Relaxed structures: Fm-3m ScSb(100) on Fm-3m CaO(100)

5 cells of ScSb(100) on 8 of CaO(100), with [031] along [001]; the film is strained by +3.2% and +3.2% in the plane and −1.0% along its normal. The learned potential PET-MAD placed the film on the substrate, for up to three pairs of terminations. DFT then relaxed up to 6 Å on each side of the interface, with the rest of the substrate held and the rest of the film rigid, and the same atoms of each slab alone.

The interface (64 Ca, 64 O, 20 Sb and 20 Sc atoms), relaxed in r2SCAN+rVV10:
168
Lattice="6.7783 6.7783 0 -6.7783 6.7783 0 0 0 43.2" pbc="T T F"
O -0.001 3.386 7.236
Ca -1.694 5.081 7.205
Ca 1.696 5.081 7.205
O -3.39 6.775 7.236
O -0.001 6.775 7.236
O 3.389 6.775 7.236
Ca -5.083 8.47 7.205
Ca -1.694 8.47 7.205
Ca 1.696 8.47 7.205
Ca 5.085 8.47 7.205
O -3.39 10.165 7.236
O -0.001 10.165 7.236
O 3.389 10.165 7.236
Ca -1.694 11.859 7.205
Ca 1.696 11.859 7.205
O -0.001 13.554 7.236
O -1.695 1.694 9.581
O 1.694 1.694 9.581
Ca -3.388 3.388 9.571
Ca 0.001 3.388 9.571
O -5.085 5.084 9.581
O -1.695 5.084 9.581
O 1.694 5.084 9.581
O 5.083 5.084 9.581
Ca -6.778 6.777 9.571
Ca -3.389 6.777 9.571
Ca 0.001 6.777 9.571
Ca 3.39 6.777 9.571
O -1.695 8.473 9.581
O 1.694 8.473 9.581
Ca -3.388 10.166 9.571
Ca 0.001 10.166 9.571
O 0 0 11.963
Ca -1.695 1.695 11.963
Ca 1.695 1.695 11.963
O -3.389 3.389 11.963
O 0 3.389 11.963
O 3.389 3.389 11.963
Ca -5.084 5.084 11.963
Ca -1.695 5.084 11.963
Ca 1.695 5.084 11.963
Ca 5.084 5.084 11.963
O -3.389 6.778 11.963
O 0 6.778 11.963
O 3.389 6.778 11.963
Ca -1.695 8.473 11.963
Ca 1.695 8.473 11.963
O 0 10.168 11.963
Ca 0 0 14.359
O -1.695 1.695 14.359
O 1.695 1.695 14.359
Ca -3.389 3.389 14.359
Ca 0 3.389 14.359
Ca 3.389 3.389 14.359
O -5.084 5.084 14.359
O -1.695 5.084 14.359
O 1.695 5.084 14.359
O 5.084 5.084 14.359
Ca -3.389 6.778 14.359
Ca 0 6.778 14.359
Ca 3.389 6.778 14.359
O -1.695 8.473 14.359
O 1.695 8.473 14.359
Ca 0 10.168 14.359
O 0 0 16.756
Ca -1.695 1.695 16.756
Ca 1.695 1.695 16.756
O -3.389 3.389 16.756
O 0 3.389 16.756
O 3.389 3.389 16.756
Ca -5.084 5.084 16.756
Ca -1.695 5.084 16.756
Ca 1.695 5.084 16.756
Ca 5.084 5.084 16.756
O -3.389 6.778 16.756
O 0 6.778 16.756
O 3.389 6.778 16.756
Ca -1.695 8.473 16.756
Ca 1.695 8.473 16.756
O 0 10.168 16.756
Ca 0 0 19.152
O -1.695 1.695 19.152
O 1.695 1.695 19.152
Ca -3.389 3.389 19.152
Ca 0 3.389 19.152
Ca 3.389 3.389 19.152
O -5.084 5.084 19.152
O -1.695 5.084 19.152
O 1.695 5.084 19.152
O 5.084 5.084 19.152
Ca -3.389 6.778 19.152
Ca 0 6.778 19.152
Ca 3.389 6.778 19.152
O -1.695 8.473 19.152
O 1.695 8.473 19.152
Ca 0 10.168 19.152
Ca 1.707 5.077 21.508
Ca 5.084 5.096 21.543
O -0.015 6.757 21.505
O 3.405 6.801 21.506
Ca -5.067 8.48 21.501
Ca -1.693 8.463 21.543
Ca 1.685 8.481 21.509
Ca 1.681 11.857 21.504
Ca -1.685 1.71 21.555
O 0.043 3.348 21.562
O -3.428 3.432 21.564
Ca -1.7 5.068 21.555
O -6.705 6.792 21.635
O -3.46 6.768 21.635
O -3.394 10.128 21.552
O 0.008 10.21 21.554
O 1.736 5.087 23.734
O 1.654 8.472 23.738
O -1.681 1.752 23.815
O -1.701 5.028 23.816
O 5.049 5.167 23.794
O -1.656 8.399 23.793
Ca 0.057 6.723 23.885
Ca 3.329 6.835 23.887
Ca 0.002 3.469 24.017
Ca 3.475 3.523 24
Ca -0.075 10.037 24.003
Ca 3.401 10.09 24.015
Ca -3.208 6.789 24.093
Ca 6.598 6.771 24.094
O -4.841 8.593 24.704
O 1.474 11.759 24.698
Sc -4.663 8.727 26.669
Sc 1.308 11.63 26.666
Sb 0.957 4.82 27.042
Sb 2.482 8.77 27.046
Sb -1.672 10.181 27.04
Sb -0.457 0.643 27.16
Sb -2.892 6.168 27.159
Sc -1.672 3.411 27.427
Sc 3.743 6.005 27.437
Sc -0.304 7.581 27.436
Sb -4.388 8.835 30.012
Sc -1.669 10.182 30.02
Sb 1.048 11.531 30.012
Sc -0.233 0.657 30.065
Sc 1.052 4.706 30.05
Sc -3.106 6.151 30.065
Sc 2.388 8.882 30.05
Sb -1.669 3.405 30.181
Sb 3.746 6.109 30.184
Sb -0.307 7.477 30.184
Sb -0.316 0.693 32.962
Sc -1.667 3.405 33.041
Sb 1.04 4.76 32.962
Sb -3.027 6.116 32.962
Sc 3.756 6.117 33.041
Sc -0.311 7.472 33.041
Sc -4.378 8.828 33.041
Sb 2.395 8.827 32.962
Sb -1.672 10.183 32.962
Sc 1.045 11.539 33.041
Sc -0.316 0.698 35.763
Sc 1.039 4.765 35.763
Sc -3.028 6.121 35.763
Sc 2.395 8.832 35.763
Sc -1.672 10.188 35.763
Sb -1.669 3.407 36.023
Sb 3.754 6.118 36.023
Sb -0.313 7.474 36.023
Sb -4.38 8.83 36.023
Sb 1.042 11.541 36.023

The strained slab of Fm-3m ScSb(100) alone (20 Sb and 20 Sc atoms), relaxed in r2SCAN+rVV10:
40
Lattice="6.7783 6.7783 0 -6.7783 6.7783 0 0 0 22.4" pbc="T T F"
Sb -0.308 0.696 6.737
Sb 1.048 4.763 6.737
Sb -3.019 6.118 6.737
Sb 2.404 8.83 6.737
Sb -1.663 10.185 6.737
Sc -1.664 3.408 6.982
Sc 3.759 6.119 6.982
Sc -0.308 7.475 6.982
Sc -4.375 8.83 6.982
Sc 1.048 11.542 6.982
Sc -0.307 0.693 9.696
Sc 1.049 4.76 9.696
Sc -3.018 6.116 9.696
Sc 2.405 8.827 9.696
Sc -1.662 10.182 9.696
Sb -1.663 3.404 9.801
Sb 3.76 6.116 9.801
Sb -0.307 7.471 9.801
Sb -4.374 8.827 9.801
Sb 1.049 11.538 9.801
Sb -0.307 0.689 12.621
Sb 1.048 4.756 12.621
Sb -3.019 6.111 12.621
Sb 2.404 8.823 12.621
Sb -1.663 10.178 12.621
Sc -1.658 3.401 12.701
Sc 3.765 6.112 12.701
Sc -0.302 7.467 12.701
Sc -4.369 8.823 12.701
Sc 1.053 11.534 12.701
Sc -0.308 0.694 15.423
Sc 1.048 4.761 15.423
Sc -3.019 6.116 15.423
Sc 2.404 8.828 15.423
Sc -1.663 10.183 15.423
Sb -1.66 3.402 15.682
Sb 3.762 6.114 15.682
Sb -0.305 7.469 15.682
Sb -4.372 8.825 15.682
Sb 1.051 11.536 15.682
